Relaxed structures: Al0.8125Ga0.1875As0.8125Sb0.1875/MgS on GaAs(110)

Each layer is strained to the substrate's lattice, and an alloy is one quasirandom cell.

A superlattice of the two layers (Al26As26Ga6Mg32S32Sb6), relaxed in r2SCAN:
128
Lattice="7.9917 0 0 0 11.302 0 0 0 32.421" pbc="T T T"
Al 3.992 11.3 0.943
Al 0.009 0.121 1.036
As 1.957 4.361 1.03
As 6.047 4.368 0.951
Al 4 5.665 0.962
As 1.956 10 0.968
As 6.039 10.001 1.022
Al 0.008 5.801 1.056
Sb 3.98 1.544 3.037
Al 6.102 3.014 2.962
Sb 3.978 7.253 3.041
As 0.032 1.542 3.056
Al 1.907 3.105 3.117
As 0.027 7.271 3.058
Ga 6.075 8.747 3.127
Al 1.909 8.806 3.08
Al 0.086 5.954 5.15
Al 3.998 0.117 5.232
Al 7.99 0.21 5.158
As 1.948 4.397 5.212
Sb 6.016 4.397 5.168
Al 3.884 5.849 5.239
As 1.966 10.063 5.198
As 6.026 10.062 5.207
As 0.018 1.543 7.218
As 3.976 1.559 7.216
Al 1.972 2.991 7.234
As 0.02 7.25 7.216
As 3.977 7.266 7.222
Ga 6.02 8.646 7.224
Al 1.976 8.675 7.232
Ga 6.015 2.92 7.292
Al 3.981 0.091 9.164
Al 0.009 0.189 9.243
As 1.962 4.405 9.249
As 6.028 4.412 9.234
Al 3.992 5.761 9.157
Al 0.004 5.868 9.236
As 1.961 10.056 9.244
As 6.022 10.057 9.248
Al 6.095 3.022 11.239
As 0.023 1.549 11.3
Sb 3.982 1.546 11.316
Al 1.906 3.097 11.338
Sb 3.976 7.233 11.313
As 0.018 7.259 11.292
Ga 6.067 8.733 11.335
Al 1.906 8.779 11.329
Al 0.001 0.229 13.397
As 1.939 4.396 13.444
Al 0.093 5.98 13.396
As 1.957 10.063 13.441
As 6.025 10.074 13.418
Al 3.987 0.117 13.498
Sb 6.017 4.419 13.451
Al 3.87 5.856 13.518
Ga 6.005 8.544 15.341
Al 1.98 2.913 15.416
Al 1.982 8.631 15.442
As 0.032 1.475 15.482
As 3.957 1.492 15.504
Ga 6.002 2.797 15.47
As 0.03 7.213 15.478
As 3.961 7.232 15.508
S 1.999 4.115 17.413
Mg 7.971 5.541 17.439
S 5.989 9.755 17.436
S 5.989 4.095 17.488
Mg 4.013 5.554 17.462
S 1.998 9.774 17.468
Mg 4.007 11.194 17.5
Mg 7.976 11.181 17.483
Mg 1.998 2.653 19.426
Mg 1.997 8.283 19.442
Mg 5.994 8.3 19.425
S 0.001 1.255 19.502
S 3.995 1.258 19.52
Mg 5.994 2.652 19.471
S 3.998 6.895 19.504
S 7.989 6.891 19.483
S 1.997 4.065 21.43
S 1.998 9.71 21.435
S 5.997 9.712 21.434
S 5.997 4.07 21.462
Mg 0.001 5.477 21.468
Mg 3.997 5.472 21.477
Mg 0.002 11.123 21.472
Mg 3.996 11.118 21.479
Mg 5.997 2.644 23.442
Mg 1.999 2.65 23.429
Mg 1.999 8.299 23.432
Mg 5.997 8.3 23.432
S 0.004 1.236 23.464
S 3.997 1.238 23.463
S 0.003 6.89 23.462
S 3.997 6.893 23.462
S 1.999 4.06 25.43
S 5.998 4.064 25.428
Mg 3.998 5.47 25.445
S 1.999 9.711 25.427
S 5.998 9.71 25.431
Mg 3.998 11.118 25.445
Mg 0.003 5.474 25.453
Mg 0.004 11.122 25.454
S 3.998 1.234 27.436
Mg 1.998 2.641 27.419
Mg 6 2.635 27.404
S 3.998 6.888 27.437
Mg 1.998 8.292 27.412
Mg 6 8.293 27.421
S 0.004 1.225 27.458
S 0.004 6.88 27.458
S 2.003 4.057 29.409
S 5.996 4.064 29.374
Mg 3.999 5.458 29.414
S 2.004 9.711 29.394
S 5.996 9.71 29.409
Mg 3.999 11.11 29.416
Mg 0.004 5.455 29.451
Mg 0.005 11.106 29.454
S 0 1.285 31.44
S 4.001 1.266 31.408
Mg 6 2.722 31.411
S 0.004 6.931 31.441
S 4.002 6.908 31.411
Mg 2 8.357 31.431
Mg 1.997 2.723 31.464
Mg 6.002 8.369 31.459
